Relaxed structures from a DFT study of C on Ge's site next to interstitial O in Ge (Fd-3m); at the measured lattice

They can include metastable forms, forms that only their symmetry keeps from distorting, and reference structures, such as a clean host or a free molecule. Many lattices were held, and may come from another functional. Learned potentials proposed many of the starting structures, and made any amorphous part.

A supercell with the defect (1 C, 215 Ge and 1 O atoms), relaxed in r2SCAN:
217
Lattice="-16.9712 0.0001 0 -0.0001 16.9732 0 0 0 -16.9735" pbc="T T T"
Ge -13.517 14.77 -16.44
Ge -10.62 0.694 -16.26
Ge -4.946 0.698 -16.273
Ge -13.437 3.534 -16.266
Ge -7.791 3.524 -16.269
Ge -2.119 3.529 -16.268
Ge -16.269 6.353 -16.268
Ge -10.618 6.37 -16.272
Ge -4.959 6.355 -16.276
Ge -13.443 9.208 -16.278
Ge -7.786 9.196 -16.267
Ge -4.962 12.018 -16.267
Ge -15.822 12.463 -16.304
Ge -7.781 14.85 -16.266
Ge -2.111 14.847 -16.281
Ge -16.261 0.71 -16.249
Ge -2.144 9.17 -16.24
Ge -10.604 12.025 -16.248
Ge -12.016 2.127 -14.853
Ge -6.357 2.122 -14.862
Ge -14.85 4.948 -14.851
Ge -9.194 4.958 -14.862
Ge -3.525 4.959 -14.86
Ge -12.034 7.785 -14.865
Ge -6.356 7.788 -14.861
Ge -3.53 10.626 -14.851
Ge -14.782 10.702 -14.883
Ge -6.367 13.437 -14.851
Ge -12.059 13.455 -14.904
Ge -0.618 13.502 -14.89
Ge -14.832 16.228 -14.905
Ge -9.187 16.271 -14.852
Ge -3.531 16.255 -14.865
Ge -0.705 2.127 -14.845
Ge -0.688 7.785 -14.85
Ge -9.187 10.61 -14.845
Ge -13.427 0.68 -13.467
Ge -16.252 9.263 -13.487
Ge -2.053 12.034 -13.488
Ge -10.633 14.86 -13.467
Ge -7.77 0.709 -13.437
Ge -2.121 0.698 -13.446
Ge -16.261 3.534 -13.429
Ge -10.605 3.544 -13.437
Ge -4.944 3.538 -13.446
Ge -13.442 6.373 -13.443
Ge -7.776 6.37 -13.446
Ge -2.109 6.371 -13.434
Ge -10.616 9.194 -13.446
Ge -4.944 9.205 -13.434
Ge -13.392 12.041 -13.407
Ge -7.781 12.025 -13.429
Ge -4.942 14.845 -13.443
Ge -16.246 14.891 -13.412
Ge -14.851 7.817 -12.056
Ge -3.499 13.435 -12.057
Ge -14.842 2.104 -12.038
Ge -9.189 2.125 -12.025
Ge -3.533 2.115 -12.034
Ge -6.364 4.95 -12.036
Ge -12.025 4.96 -12.026
Ge -0.702 4.95 -12.017
Ge -9.199 7.781 -12.035
Ge -3.531 7.784 -12.024
Ge -12 10.614 -12.009
Ge -6.364 10.613 -12.017
Ge -0.694 10.621 -12.028
Ge -9.21 13.444 -12.037
Ge -14.836 13.45 -12.017
Ge -12.018 16.269 -12.023
Ge -6.354 16.263 -12.025
Ge -0.701 16.284 -12.012
Ge -16.253 0.704 -10.6
Ge -10.605 0.709 -10.605
Ge -4.943 0.702 -10.606
Ge -13.435 3.533 -10.615
Ge -7.777 3.537 -10.609
Ge -2.119 3.521 -10.611
Ge -16.258 6.382 -10.62
Ge -10.612 6.371 -10.607
Ge -4.954 6.361 -10.618
Ge -13.44 9.206 -10.611
Ge -7.794 9.196 -10.611
Ge -2.114 9.201 -10.614
Ge -16.254 12.033 -10.606
Ge -10.607 12.034 -10.597
Ge -4.933 12.028 -10.62
Ge -2.109 14.846 -10.612
Ge -13.43 14.858 -10.596
Ge -7.781 14.851 -10.614
Ge -12.024 2.124 -9.19
Ge -6.362 2.118 -9.198
Ge -0.704 2.105 -9.196
Ge -3.54 4.94 -9.207
Ge -14.848 4.958 -9.19
Ge -9.196 4.952 -9.198
Ge -12.03 7.788 -9.195
Ge -6.375 7.775 -9.207
Ge -0.701 7.785 -9.197
Ge -14.848 10.617 -9.187
Ge -9.208 10.611 -9.193
Ge -3.53 10.614 -9.197
Ge -12.025 13.439 -9.179
Ge -6.356 13.439 -9.19
Ge -0.699 13.438 -9.187
Ge -14.848 16.262 -9.179
Ge -9.19 16.264 -9.19
Ge -3.526 16.257 -9.195
Ge -13.435 0.704 -7.768
Ge -7.773 0.703 -7.776
Ge -2.115 0.69 -7.769
Ge -16.26 3.503 -7.783
Ge -10.611 3.541 -7.776
Ge -4.95 3.527 -7.779
Ge -13.442 6.386 -7.763
Ge -7.788 6.364 -7.779
Ge -2.126 6.353 -7.798
Ge -16.264 9.197 -7.771
Ge -10.624 9.201 -7.769
Ge -4.962 9.189 -7.798
Ge -13.442 12.026 -7.762
Ge -7.809 12.027 -7.781
Ge -2.118 12.023 -7.771
Ge -16.261 14.845 -7.762
Ge -4.928 14.845 -7.763
Ge -10.61 14.852 -7.768
Ge -9.192 2.122 -6.367
Ge -3.536 2.107 -6.366
Ge -6.373 4.942 -6.371
Ge -0.714 4.914 -6.401
Ge -12.03 4.958 -6.364
Ge -9.207 7.779 -6.366
Ge -3.551 7.764 -6.39
Ge -6.4 10.602 -6.4
Ge -0.709 10.606 -6.359
Ge -12.021 16.266 -6.358
Ge -6.357 16.257 -6.364
Ge -14.853 2.091 -6.335
Ge -14.846 7.815 -6.329
Ge -12.038 10.611 -6.342
Ge -14.853 13.435 -6.34
Ge -9.224 13.434 -6.334
Ge -3.5 13.44 -6.329
Ge -0.704 16.249 -6.342
Ge -10.606 0.707 -4.952
Ge -2.12 3.517 -4.951
Ge -16.262 6.309 -5.007
Ge -4.961 6.354 -4.955
Ge -7.798 9.195 -4.951
Ge -2.142 9.173 -4.982
Ge -5.003 12.023 -5.005
Ge -7.782 14.848 -4.95
Ge -16.259 0.651 -4.896
Ge -4.943 0.691 -4.943
Ge -13.438 3.533 -4.95
Ge -7.783 3.532 -4.944
Ge -10.623 6.372 -4.942
Ge -13.461 9.259 -4.87
Ge -16.273 12.013 -4.927
Ge -10.664 12.027 -4.895
Ge -2.056 14.826 -4.869
Ge -13.433 14.854 -4.933
Ge -0.734 7.685 -3.634
Ge -3.623 10.584 -3.628
Ge -12.017 2.127 -3.545
Ge -6.364 2.109 -3.536
Ge -0.699 2.107 -3.532
Ge -14.852 4.946 -3.539
Ge -3.544 4.933 -3.542
Ge -9.205 4.951 -3.535
Ge -12.033 7.796 -3.527
Ge -6.381 7.772 -3.542
Ge -9.207 10.617 -3.531
Ge -12.095 13.446 -3.454
Ge -6.368 13.434 -3.539
Ge -14.84 16.195 -3.454
Ge -9.187 16.269 -3.545
Ge -3.519 16.254 -3.527
Ge -14.888 10.69 -3.412
Ge -0.623 13.4 -3.412
Ge -16.302 9.059 -2.232
Ge -2.25 11.989 -2.224
Ge -13.424 0.712 -2.128
Ge -7.783 0.7 -2.119
Ge -2.067 0.654 -2.115
Ge -16.259 3.525 -2.12
Ge -10.614 3.533 -2.118
Ge -4.944 3.512 -2.12
Ge -2.132 6.346 -2.132
Ge -13.446 6.37 -2.117
Ge -7.802 6.372 -2.119
Ge -10.661 9.249 -2.114
Ge -4.968 9.184 -2.132
Ge -7.789 12.027 -2.12
Ge -4.947 14.842 -2.118
Ge -10.602 14.861 -2.129
Ge -13.632 12.255 -1.877
Ge -16.03 14.658 -1.878
Ge -0.928 10.382 -0.995
Ge -14.844 2.114 -0.705
Ge -9.205 2.11 -0.709
Ge -3.504 2.089 -0.711
Ge -6.375 4.94 -0.713
Ge -0.708 4.942 -0.716
Ge -12.029 4.952 -0.711
Ge -14.872 7.78 -0.71
Ge -9.226 7.811 -0.711
Ge -3.545 7.77 -0.719
Ge -6.372 10.607 -0.715
Ge -12.086 10.695 -0.691
O -16.625 11.605 -0.655
Ge -9.201 13.443 -0.704
Ge -3.538 13.418 -0.71
Ge -0.621 16.202 -0.692
Ge -12.025 16.262 -0.724
Ge -6.364 16.26 -0.711
C -14.705 13.583 -0.638
